Computed properties of RbGaBrCl2 (P1)

This crystal was derived from RbGaCl3 (P-1; itself a constructed crystal) by replacing 33.3% of the Cl by Br in an ordered pattern.

How was it computed?
The geometry is from r2SCAN (our DFT code, 500 eV cutoff). Single-point runs followed with the hybrid HSE06 (VASP). Values from PBEsol (our DFT code) follow a separate relaxation.

Computing times, on virtual CPUs of a shared AMD EPYC server
Method | k-points | One run
r2SCAN (our DFT code) | 4×4×3 | 2.1 min on 1 CPU
PBEsol (our DFT code) | 4×4×3 | 64 s on 1 CPU
r2SCAN+D3(BJ)-ATM (our DFT code) | 4×4×3 | 58 s on 1 CPU
HSE06 (VASP) | 2×2×2 | not given
One run is the wall time to compute the 10-atom cell from scratch, at fixed geometry with those k-points, plus any analysis of its bands, orbitals and charges, which differs between methods.

The formation energy's elemental references include the Br2 molecule.

What does the calculation predict?
Method | Band gap (eV) | Formation energy (eV/atom) | Volume per atom (Å³) | Mean static permittivity
r2SCAN | 4.10 | −1.656 | 33.99 | 5.3
HSE06 | 4.75 | n/a | n/a | n/a
PBEsol | 3.52 | −1.470 | 33.41 | 5.9

In r2SCAN the gap is nearly direct; the valence edge is mainly Cl p, Br p and Ga p. Local-orbital LDA in the program CP2K disagrees on the volume per atom, giving 29.98 Å³. The machine-learned potential PET-OMat-S disagrees on the volume per atom, giving 37.26 Å³. TM in the program VASP has no result, as its relaxation didn't settle in 14 steps.

What is known of its stability?
At 0 K, r2SCAN finds no imaginary vibration at the zone centre, though the machine-learned potential PET-OMat-S finds a vibration that is very soft or unstable.

Where are the atoms?
The crystal is triclinic (P1). Its primitive cell in extended XYZ format, in Å:
10
Lattice="6.9986 -1.5357 -0.9545 -2.1302 6.7787 -0.1198 -1.4144 2.4532 7.749" pbc="T T T"
Cl -0.831 5.633 1.226
Cl 4.361 1.948 5.455
Cl 0.464 2.901 4.746
Cl 3.816 1.577 0.679
Br 2.97 4.952 1.865
Br -0.419 6.258 5.99
Ga -1.255 4.327 4.853
Ga 4.706 3.313 1.791
Rb 0.494 2.181 1.393
Rb 2.963 5.391 5.375